Relaxed structures from a DFT study of C on Si's site near the interface of SiO2 on 4H-SiC(1-100)

They can include metastable forms and reference structures, such as a clean host or a free molecule. Learned potentials proposed many of the starting structures, and made any amorphous part.

A periodic cell (C81H4O69Si111, charge +2), relaxed in r2SCAN:
265
Lattice="12.3112 0 0 0 10.0772 0 -0.1149 0.7693 25.09" pbc="T T T"
C 4.629 7.19 0.149
Si 7.622 5.145 0.157
Si 4.532 5.274 0.159
C 7.8 7.056 0.166
C 1.496 7.183 0.233
H 3.051 10.036 0.176
Si 10.746 5.12 0.329
Si 1.487 5.292 0.301
C 10.743 7.018 0.338
Si 6.102 2.692 1.139
Si 3.034 2.786 1.111
C 9.155 4.54 1.125
C 6.083 4.579 1.051
Si 3.065 7.769 1.133
Si 6.162 7.786 1.081
Si 9.187 2.693 1.227
Si 12.301 2.652 1.152
C -0.006 4.542 1.169
C 3.043 4.68 1.183
Si 9.218 7.79 1.225
Si 12.296 7.778 1.189
C 3.055 9.635 1.2
C 12.241 9.646 1.191
C 6.182 9.659 1.169
C 9.203 9.661 1.181
Si 1.508 0.202 2.044
Si 4.596 0.21 2.035
C 1.536 2.094 2.029
C 4.558 2.106 2.008
Si 7.672 0.199 2.106
Si 10.734 0.197 2.103
C 7.64 2.09 2.076
C 10.75 2.088 2.074
Si 6.116 5.22 2.875
Si 9.184 5.213 2.911
Si 12.286 5.205 2.943
Si 3.051 5.255 2.943
C 3.062 7.144 2.92
C 6.16 7.122 2.864
C 9.214 7.112 2.945
C 12.287 7.106 2.938
Si 1.519 2.712 3.814
Si 4.576 2.715 3.801
Si 7.658 2.711 3.836
Si 10.747 2.709 3.836
C 1.516 4.602 3.84
C 4.592 4.607 3.81
C 7.652 4.601 3.807
C 10.732 4.597 3.816
Si 7.668 7.747 3.834
Si 10.757 7.743 3.849
Si 1.52 7.754 3.829
Si 4.603 7.761 3.8
C 1.507 9.641 3.824
C 4.6 9.648 3.821
C 7.683 9.631 3.865
C 10.744 9.627 3.859
Si 3.043 0.192 4.722
Si 6.129 0.196 4.726
Si 12.287 0.191 4.731
C 3.049 2.087 4.706
C 6.118 2.088 4.699
C 9.208 2.086 4.725
C 12.288 2.087 4.711
Si 9.22 0.191 4.761
Si 1.508 5.231 5.615
Si 4.592 5.235 5.59
Si 7.665 5.233 5.595
Si 10.74 5.23 5.598
C 1.515 7.125 5.608
C 4.601 7.132 5.584
C 7.679 7.126 5.604
C 10.751 7.119 5.614
Si -0.03 2.714 6.484
Si 3.044 2.711 6.477
Si 6.128 2.711 6.468
Si 9.216 2.712 6.499
C 3.054 4.603 6.503
C 6.126 4.599 6.474
C 9.212 4.602 6.493
C 12.272 4.6 6.499
Si -0.026 7.743 6.511
Si 3.054 7.748 6.499
Si 6.136 7.754 6.489
Si 9.221 7.751 6.512
C -0.025 9.629 6.499
C 3.033 9.636 6.515
C 6.138 9.641 6.497
C 9.239 9.638 6.543
C 4.591 2.084 7.337
C 1.499 2.081 7.356
C 7.671 2.086 7.362
C 10.759 2.09 7.396
Si 1.473 10.272 7.418
Si 4.585 10.266 7.373
Si 7.683 10.27 7.391
Si 10.794 10.276 7.44
Si 6.127 5.234 8.244
Si 3.041 5.222 8.296
Si 9.227 5.23 8.278
Si 12.266 5.216 8.288
C -0.033 7.109 8.292
C 3.044 7.135 8.288
C 6.15 7.126 8.256
C 9.238 7.14 8.29
Si 1.476 2.645 9.136
Si 4.593 2.71 9.088
Si 7.67 2.713 9.129
C 7.665 4.602 9.111
C 4.578 9.621 9.135
Si 10.772 2.663 9.192
C 1.476 4.551 9.165
C 4.61 4.6 9.175
C 10.746 4.569 9.227
Si 4.617 7.737 9.157
Si 1.484 7.772 9.178
Si 7.688 7.754 9.168
Si 10.769 7.777 9.211
C 7.711 9.638 9.158
C 1.348 9.692 9.252
C 10.927 9.7 9.273
C 3.057 2.046 9.926
C 6.117 2.075 9.969
C 9.201 2.077 10.033
Si 3.018 10.235 10.032
Si 6.133 10.267 10.012
C -0.009 1.891 10.106
C -0.022 10.253 10.083
Si 9.269 10.277 10.07
Si 1.483 5.224 10.92
Si 7.65 5.244 10.857
C 1.524 7.114 10.928
C 4.669 7.118 10.938
C 7.684 7.135 10.947
Si 4.648 5.226 10.992
Si 10.73 5.245 11.018
C 10.713 7.135 10.992
Si 3.041 2.71 11.618
Si 6.063 2.684 11.717
C -0.014 9.684 11.658
Si 9.225 2.687 11.793
C 3.037 4.591 11.752
C 9.119 4.559 11.797
Si 3.107 7.695 11.784
Si -0.025 7.779 11.764
Si 6.177 7.801 11.847
C 3.083 9.567 11.793
C 6.143 9.679 11.777
C 9.226 9.683 11.839
Si -0.011 2.705 11.911
C -0.042 4.618 11.917
C 6.214 4.551 11.873
Si 9.181 7.806 11.888
C 4.519 2.092 12.597
Si 1.546 10.214 12.632
C 1.627 2.037 12.664
C 7.607 2.112 12.657
C 10.734 2.07 12.721
Si 4.59 10.278 12.668
Si 7.662 10.317 12.695
Si 10.785 10.28 12.726
O 8.712 4.931 13.164
O 3.285 6.928 13.234
O -0.057 7.126 13.271
Si 7.159 4.458 13.545
Si 2.988 5.341 13.463
O 6.384 7.483 13.468
O 8.973 7.545 13.514
Si 0.075 5.523 13.605
H 10.678 2.442 13.754
O 7.341 2.829 13.881
O 2.125 2.487 13.958
Si 3.769 2.775 14.141
O 1.622 9.637 14.141
H 4.612 9.822 14.073
O 1.553 5.246 14.185
O 7.623 9.704 14.201
O 4.001 4.402 14.325
O 10.91 9.759 14.27
Si 7.657 8.072 14.353
O 11.365 5.121 14.78
O 6.656 5.102 14.894
O 4.229 2.081 15.491
Si 1.735 8.978 15.624
O 2.775 7.729 15.721
Si 11.193 9.402 15.842
O 7.636 7.79 15.939
O 0.223 8.492 15.966
Si 11.319 4.703 16.349
O 11.004 3.116 16.425
Si 6.096 5.167 16.415
O 5.053 6.407 16.435
O 9.928 8.708 16.534
O 11.516 0.641 16.7
O 2.276 10.118 16.656
Si 3.965 7.522 16.822
Si 4.189 2.842 16.929
O 5.481 3.786 16.986
O 2.943 3.866 17.057
O 0.438 4.948 17.108
O 10.099 5.471 17.055
O 4.596 9.024 17.08
Si 8.506 8.362 17.228
O 7.392 5.308 17.316
Si 11.689 2.039 17.424
O 0.923 2.437 17.68
Si 3.547 10.151 17.682
Si 1.521 3.941 17.806
O 4.135 1.569 17.93
O 7.768 9.648 17.938
Si 8.799 5.556 18.016
O 3.239 7.09 18.212
O 8.706 7.169 18.343
O 11.025 2.109 18.891
O 8.912 4.381 19.148
O 3.104 9.587 19.139
O 1.803 4.352 19.344
Si 3.3 8.023 19.539
Si 8.012 10.213 19.472
O 9.583 9.787 19.601
O 7.888 1.793 19.755
O 4.785 7.822 20.147
Si 8.566 3.247 20.29
O 11.678 8.146 20.345
Si 11.283 2.154 20.492
O 2.074 7.607 20.483
O 7.014 9.322 20.454
Si 10.672 9.379 20.715
Si 1.202 4.336 20.842
O 0.204 3.073 20.974
Si 6.1 8.082 21.038
O 11.539 10.716 21.026
O 9.91 2.784 21.073
O 0.381 5.728 21.065
Si 0.597 7.335 21.066
O 6.919 6.68 21.213
O 7.777 4.17 21.416
O 2.431 4.141 21.925
O 9.679 8.993 21.937
Si 7.777 5.637 22.122
O 9.222 6.423 22.333
O 5.524 8.349 22.53
O 0.59 7.896 22.583
Si 9.363 7.886 23.018
O 2.945 8.944 23.111
Si 2.742 4.503 23.465
Si 1.411 8.79 23.626
Si 4.487 8.929 23.596
O 4.093 5.418 23.745
O 7.3 5.47 23.686
O 0.78 10.305 23.687
O 4.961 10.496 23.751
O 7.648 0.891 23.864
O 10.499 0.867 23.892
O 1.461 5.421 23.898
O 8.016 8.258 23.922
H 10.691 5.482 24.006
O 10.602 8.144 24.064
Si 11.992 1.044 24.553
Si 6.173 1.121 24.552
Si 9.074 1.211 24.59
O 2.862 3.264 24.559
O -0.09 2.662 24.764
O 5.967 2.729 24.752
O 9.08 2.83 24.814

A periodic cell (C81H4O69Si111, charge +1, net moment 1 μB), relaxed in HSE06:
265
Lattice="12.3112 0 0 0 10.0772 0 -0.1149 0.7693 25.09" pbc="T T T"
Si 7.626 5.166 0.195
Si 4.532 5.274 0.187
C 7.769 7.072 0.219
C 4.617 7.188 0.171
H 3.052 10.027 0.202
Si 1.485 5.289 0.331
C 1.498 7.179 0.258
Si 10.752 5.142 0.37
C 10.746 7.035 0.383
Si 3.033 2.783 1.137
C 9.155 4.539 1.148
C 6.08 4.574 1.071
Si 3.066 7.757 1.143
Si 6.172 7.768 1.075
Si 12.301 2.645 1.178
Si 6.103 2.689 1.164
Si 9.19 2.695 1.25
C -0.006 4.532 1.194
C 3.041 4.675 1.203
Si 9.22 7.753 1.218
Si 12.287 7.756 1.196
C 3.053 9.626 1.224
C 9.197 9.65 1.212
C 12.242 9.634 1.22
C 6.175 9.652 1.2
C 1.536 2.083 2.05
C 4.555 2.099 2.028
Si 1.508 0.191 2.058
Si 4.598 0.201 2.052
Si 7.674 0.187 2.121
Si 10.729 0.183 2.115
C 7.64 2.083 2.095
C 10.75 2.077 2.094
Si 6.116 5.215 2.888
Si 9.184 5.209 2.928
C 3.062 7.135 2.936
C 6.155 7.115 2.878
Si 3.053 5.248 2.961
Si 12.289 5.197 2.96
C 9.214 7.104 2.97
C 12.292 7.097 2.959
Si 1.52 2.704 3.826
Si 4.576 2.707 3.812
Si 7.658 2.704 3.847
Si 10.748 2.701 3.847
C 4.591 4.598 3.823
C 7.65 4.592 3.82
C 10.733 4.588 3.831
Si 1.521 7.743 3.831
Si 7.672 7.733 3.83
Si 10.755 7.727 3.846
Si 4.609 7.75 3.8
C 1.508 9.631 3.841
C 4.596 9.639 3.843
C 1.518 4.593 3.856
C 7.681 9.622 3.886
C 10.743 9.616 3.875
Si 3.042 0.184 4.727
Si 6.13 0.186 4.731
Si 12.287 0.182 4.724
C 3.047 2.078 4.718
C 6.117 2.078 4.708
C 9.21 2.077 4.737
C 12.288 2.077 4.725
Si 9.223 0.181 4.764
Si 1.512 5.221 5.622
Si 4.594 5.226 5.593
Si 7.664 5.225 5.596
Si 10.74 5.22 5.601
C 1.518 7.115 5.62
C 4.601 7.124 5.594
C 7.677 7.118 5.612
C 10.752 7.11 5.623
Si -0.031 2.703 6.488
Si 3.048 2.7 6.48
Si 6.129 2.702 6.467
Si 9.214 2.701 6.502
C 3.055 4.595 6.51
C 6.125 4.591 6.479
C 9.211 4.594 6.497
C 12.272 4.589 6.505
Si -0.025 7.731 6.498
Si 3.059 7.743 6.491
Si 6.139 7.744 6.486
Si 9.219 7.745 6.5
C -0.025 9.619 6.497
C 3.025 9.63 6.532
C 6.137 9.631 6.507
C 9.247 9.631 6.557
C 4.591 2.074 7.336
C 1.495 2.072 7.372
C 7.67 2.076 7.362
C 10.761 2.081 7.413
Si 1.46 10.259 7.408
Si 4.586 10.259 7.37
Si 7.685 10.262 7.386
Si 10.81 10.264 7.429
Si 6.127 5.221 8.241
Si 3.061 5.225 8.287
Si 9.21 5.231 8.268
Si 12.264 5.209 8.279
C -0.033 7.102 8.289
C 3.061 7.133 8.284
C 6.15 7.117 8.258
C 9.223 7.137 8.284
Si 1.509 2.705 9.119
Si 4.598 2.697 9.082
Si 7.669 2.7 9.122
C 7.663 4.592 9.104
C 4.569 9.614 9.134
Si 10.74 2.724 9.181
C 1.496 4.598 9.153
C 4.61 4.59 9.175
C 10.726 4.617 9.217
Si 1.501 7.697 9.164
Si 4.628 7.731 9.154
Si 7.681 7.748 9.164
Si 10.755 7.701 9.2
C 7.721 9.631 9.157
C 1.299 9.653 9.272
C 10.976 9.66 9.289
C 3.049 2.034 9.912
C 6.115 2.066 9.958
C 9.209 2.069 10.021
C -0.015 9.811 10.047
Si 3.017 10.22 10.035
Si 6.135 10.263 10.001
C -0.008 2.332 10.124
Si 9.275 10.267 10.069
Si 7.65 5.225 10.849
Si 1.488 5.218 10.925
C 1.534 7.108 10.929
C 4.675 7.104 10.932
C 7.685 7.124 10.941
Si 4.655 5.211 10.984
Si 10.716 5.241 11.029
C 10.71 7.134 10.997
Si 3.04 2.693 11.608
C -0.006 9.651 11.577
Si 6.074 2.671 11.709
C 3.036 4.577 11.741
Si 9.215 2.678 11.792
C 9.121 4.556 11.788
Si -0.018 7.723 11.764
Si 3.127 7.682 11.775
Si 6.181 7.798 11.836
C 3.093 9.553 11.785
C 6.145 9.671 11.761
C 9.22 9.679 11.827
C 6.212 4.541 11.857
Si 9.168 7.804 11.881
Si -0.006 2.777 11.963
C -0.045 4.676 11.952
C 1.617 2.041 12.649
C 4.519 2.083 12.578
C 7.612 2.114 12.629
Si 1.569 10.212 12.594
Si 4.601 10.275 12.649
C 10.747 2.069 12.698
Si 7.653 10.328 12.667
Si 10.776 10.277 12.68
O 8.7 4.929 13.138
O 3.29 6.911 13.22
O -0.042 7.156 13.291
Si 2.991 5.325 13.447
Si 7.159 4.435 13.524
O 6.386 7.504 13.46
O 8.968 7.559 13.505
Si 0.086 5.554 13.633
H 10.667 2.387 13.746
O 2.134 2.467 13.937
O 7.321 2.822 13.866
Si 3.771 2.761 14.12
O 1.61 9.632 14.104
H 4.621 9.823 14.053
O 1.565 5.254 14.186
O 7.625 9.725 14.176
O 10.941 9.756 14.22
O 3.996 4.386 14.307
Si 7.655 8.099 14.338
O 11.39 5.168 14.821
O 6.637 5.106 14.854
O 4.236 2.091 15.479
Si 1.746 8.997 15.598
O 2.78 7.746 15.704
Si 11.2 9.43 15.808
O 7.644 7.838 15.925
O 0.232 8.529 15.955
O 11.019 3.149 16.441
Si 11.347 4.73 16.384
Si 6.107 5.176 16.38
O 5.06 6.413 16.418
O 9.933 8.75 16.511
O 11.518 0.685 16.638
O 2.304 10.135 16.618
Si 3.974 7.53 16.801
Si 4.212 2.849 16.915
O 5.497 3.8 16.968
O 4.611 9.029 17.045
O 2.963 3.859 17.076
O 0.468 4.955 17.138
O 10.138 5.492 17.105
O 7.424 5.323 17.247
Si 8.515 8.397 17.217
Si 11.7 2.052 17.417
Si 3.572 10.157 17.65
O 0.934 2.442 17.673
Si 1.544 3.935 17.828
O 4.171 1.567 17.904
O 7.789 9.675 17.948
Si 8.798 5.574 18.008
O 3.256 7.106 18.191
O 8.7 7.19 18.313
O 11.046 2.088 18.884
O 8.863 4.4 19.138
O 3.125 9.599 19.102
O 1.83 4.329 19.365
Si 3.312 8.038 19.521
Si 8.007 10.226 19.496
O 9.57 9.793 19.642
O 7.879 1.81 19.774
O 4.788 7.83 20.133
Si 8.547 3.277 20.3
O 2.067 7.641 20.441
O 11.68 8.172 20.376
Si 11.279 2.165 20.489
O 6.993 9.334 20.452
Si 10.657 9.389 20.763
Si 1.212 4.343 20.859
O 11.517 0.661 21.046
O 9.912 2.823 21.041
O 0.197 3.091 20.965
O 0.409 5.747 21.044
Si 0.611 7.356 21.069
Si 6.086 8.093 21.055
O 6.905 6.697 21.242
O 7.782 4.204 21.43
O 2.422 4.143 21.956
O 9.672 8.997 21.975
Si 7.779 5.669 22.161
O 9.216 6.449 22.358
O 5.478 8.369 22.522
O 0.642 7.89 22.583
Si 9.366 7.903 23.087
O 2.938 8.98 23.149
Si 2.737 4.504 23.502
Si 4.477 8.935 23.629
O 7.304 5.483 23.719
Si 1.408 8.789 23.66
O 0.759 10.294 23.711
O 4.086 5.415 23.772
O 4.971 10.494 23.781
O 7.648 0.897 23.901
O 10.492 0.866 23.93
O 1.456 5.414 23.929
O 7.999 8.248 23.941
H 10.686 5.495 24.049
O 10.643 8.111 24.07
Si 11.983 1.032 24.59
Si 6.176 1.116 24.591
Si 9.071 1.205 24.634
O 2.859 3.263 24.585
O -0.09 2.648 24.795
O 5.964 2.723 24.781
O 9.083 2.824 24.844

A periodic cell (C81H4O69Si111), relaxed in HSE06:
265
Lattice="12.3112 0 0 0 10.0772 0 -0.1149 0.7693 25.09" pbc="T T T"
Si 7.628 5.165 0.199
Si 4.532 5.275 0.19
C 7.77 7.071 0.219
C 4.617 7.189 0.172
H 3.049 10.027 0.202
Si 1.485 5.29 0.335
C 1.497 7.18 0.259
Si 10.753 5.142 0.374
C 10.747 7.034 0.385
Si 3.033 2.782 1.138
C 9.155 4.538 1.148
C 6.081 4.574 1.069
Si 3.066 7.758 1.149
Si 6.173 7.767 1.079
Si 12.301 2.644 1.181
Si 6.103 2.688 1.164
C -0.006 4.532 1.194
C 3.041 4.675 1.202
Si 9.22 7.753 1.222
Si 12.287 7.756 1.202
C 3.052 9.626 1.224
C 9.198 9.649 1.212
C 12.242 9.634 1.221
C 6.175 9.651 1.197
Si 9.191 2.694 1.252
C 1.537 2.083 2.048
C 4.556 2.099 2.024
Si 1.508 0.19 2.064
Si 4.598 0.2 2.054
Si 7.674 0.186 2.123
Si 10.73 0.182 2.121
C 7.64 2.083 2.092
C 10.749 2.077 2.092
Si 6.117 5.214 2.893
Si 9.185 5.208 2.933
C 3.062 7.134 2.937
C 6.155 7.114 2.877
Si 3.052 5.247 2.965
Si 12.289 5.196 2.965
C 9.214 7.104 2.969
C 12.292 7.097 2.96
Si 1.52 2.702 3.829
Si 4.575 2.706 3.815
Si 7.658 2.703 3.849
C 4.591 4.598 3.823
C 7.65 4.591 3.82
C 10.732 4.587 3.83
Si 1.52 7.742 3.839
Si 4.608 7.749 3.805
Si 7.672 7.732 3.835
C 1.506 9.63 3.842
C 4.597 9.638 3.837
Si 10.748 2.7 3.851
C 1.518 4.592 3.855
Si 10.755 7.727 3.853
C 7.68 9.621 3.881
C 10.743 9.616 3.875
Si 3.044 0.181 4.731
Si 6.13 0.184 4.732
Si 12.287 0.179 4.737
C 3.049 2.077 4.714
C 6.117 2.077 4.705
C 9.207 2.076 4.733
C 12.288 2.076 4.72
Si 9.22 0.179 4.767
Si 1.51 5.222 5.628
Si 4.591 5.225 5.6
Si 7.665 5.224 5.603
Si 10.742 5.221 5.607
C 1.516 7.115 5.62
C 4.6 7.123 5.593
C 7.676 7.117 5.611
C 10.752 7.11 5.622
Si -0.031 2.704 6.489
Si 3.044 2.701 6.482
Si 6.128 2.701 6.47
Si 9.216 2.702 6.503
C 3.053 4.594 6.509
C 6.124 4.59 6.476
C 9.211 4.593 6.496
C 12.272 4.591 6.504
Si -0.026 7.732 6.513
Si 3.055 7.738 6.502
Si 6.138 7.743 6.489
Si 9.22 7.74 6.511
C -0.026 9.619 6.504
C 3.03 9.627 6.523
C 6.136 9.631 6.502
C 9.239 9.628 6.548
C 4.591 2.074 7.332
C 1.497 2.072 7.355
C 7.67 2.076 7.359
C 10.758 2.082 7.395
Si 1.472 10.263 7.418
Si 4.586 10.256 7.369
Si 7.684 10.26 7.386
Si 10.796 10.268 7.439
Si 6.126 5.223 8.241
Si 3.04 5.212 8.299
Si 9.229 5.219 8.279
Si 12.264 5.205 8.291
C -0.034 7.1 8.294
C 3.042 7.127 8.291
C 6.149 7.116 8.256
C 9.238 7.131 8.29
Si 1.474 2.632 9.133
Si 4.595 2.7 9.08
Si 7.67 2.703 9.123
C 7.664 4.594 9.099
Si 4.618 7.728 9.15
C 4.574 9.611 9.129
Si 10.771 2.651 9.192
C 1.474 4.541 9.161
C 4.608 4.591 9.17
C 10.746 4.562 9.223
Si 7.688 7.744 9.16
Si 1.483 7.767 9.172
Si 10.769 7.772 9.204
C 7.712 9.629 9.152
C 1.335 9.689 9.255
C 10.935 9.699 9.273
C 3.058 2.037 9.908
C 6.114 2.066 9.953
C 9.198 2.072 10.021
Si 3.017 10.226 10.018
Si 6.133 10.26 9.994
C -0.01 1.875 10.093
C -0.019 10.246 10.068
Si 9.271 10.274 10.055
Si 7.652 5.229 10.845
Si 1.48 5.215 10.911
C 1.524 7.106 10.922
C 4.671 7.106 10.93
C 7.684 7.126 10.939
Si 4.652 5.214 10.979
Si 10.722 5.238 11.013
C 10.712 7.133 10.985
Si 3.039 2.696 11.598
C -0.013 9.684 11.641
Si 6.072 2.67 11.704
C 3.036 4.58 11.732
Si -0.025 7.776 11.746
Si 9.212 2.683 11.785
C 9.122 4.559 11.781
Si 3.112 7.686 11.764
Si 6.179 7.8 11.828
C 3.083 9.557 11.781
C 6.143 9.674 11.757
C 9.224 9.683 11.825
Si -0.008 2.693 11.899
C 6.211 4.542 11.851
C -0.044 4.615 11.905
Si 9.179 7.809 11.869
C 1.622 2.039 12.637
C 4.517 2.087 12.575
C 7.609 2.116 12.625
Si 1.555 10.219 12.602
Si 4.592 10.275 12.638
C 10.736 2.075 12.696
Si 7.657 10.329 12.658
Si 10.786 10.287 12.697
O 8.699 4.934 13.135
O 3.286 6.916 13.216
O -0.061 7.121 13.255
Si 2.984 5.33 13.431
Si 7.159 4.436 13.512
O 6.386 7.505 13.456
O 8.971 7.561 13.499
Si 0.079 5.521 13.582
H 10.676 2.438 13.729
O 2.125 2.497 13.923
O 7.32 2.825 13.865
H 4.622 9.828 14.046
Si 3.762 2.773 14.106
O 1.631 9.657 14.126
O 1.555 5.251 14.164
O 7.621 9.727 14.173
O 3.991 4.397 14.307
Si 7.659 8.101 14.323
O 10.915 9.779 14.256
O 6.64 5.107 14.85
O 11.392 5.133 14.79
O 4.211 2.095 15.473
Si 1.747 9 15.6
O 2.783 7.749 15.711
Si 11.2 9.428 15.82
O 7.65 7.836 15.917
O 0.235 8.526 15.958
O 11.021 3.131 16.436
Si 11.343 4.713 16.351
Si 6.103 5.174 16.368
O 5.064 6.417 16.424
O 9.944 8.737 16.535
O 2.298 10.126 16.644
O 11.522 0.663 16.687
Si 3.977 7.534 16.801
Si 4.201 2.852 16.903
O 5.488 3.8 16.958
O 2.957 3.867 17.084
O 0.455 4.949 17.128
O 10.126 5.471 17.074
O 4.615 9.032 17.054
Si 8.516 8.385 17.211
O 7.413 5.311 17.252
Si 11.7 2.048 17.425
O 0.933 2.442 17.687
Si 3.575 10.16 17.656
Si 1.534 3.941 17.825
O 4.17 1.573 17.902
Si 8.797 5.562 17.99
O 7.789 9.662 17.952
O 3.26 7.112 18.195
O 8.701 7.175 18.308
O 11.043 2.107 18.893
O 8.871 4.393 19.13
O 3.143 9.606 19.118
O 1.815 4.342 19.363
Si 3.318 8.041 19.523
Si 8.009 10.222 19.494
O 9.573 9.798 19.645
O 7.881 1.808 19.771
O 4.793 7.824 20.138
Si 8.549 3.277 20.295
O 2.072 7.645 20.443
O 11.686 8.181 20.376
Si 11.278 2.173 20.496
O 6.996 9.335 20.457
Si 10.66 9.394 20.765
Si 1.209 4.352 20.861
O 11.519 0.667 21.047
O 9.908 2.824 21.049
O 0.193 3.1 20.976
O 0.407 5.756 21.049
Si 0.615 7.365 21.072
Si 6.089 8.093 21.061
O 6.908 6.698 21.245
O 7.782 4.208 21.422
O 2.422 4.152 21.954
O 9.677 8.996 21.976
Si 7.784 5.669 22.162
O 9.22 6.45 22.353
O 5.477 8.369 22.525
O 0.644 7.898 22.584
Si 9.369 7.902 23.089
O 2.939 8.983 23.15
Si 2.736 4.51 23.504
Si 4.478 8.936 23.635
O 7.311 5.481 23.718
Si 1.41 8.792 23.667
O 0.76 10.297 23.712
O 4.086 5.419 23.771
O 4.974 10.495 23.777
O 7.65 0.897 23.9
O 10.493 0.866 23.93
O 1.455 5.42 23.927
O 8 8.244 23.938
H 10.686 5.498 24.052
O 10.645 8.11 24.07
Si 11.983 1.033 24.595
Si 6.178 1.115 24.593
Si 9.072 1.204 24.638
O 2.858 3.266 24.581
O -0.09 2.649 24.794
O 5.965 2.723 24.778
O 9.083 2.824 24.843
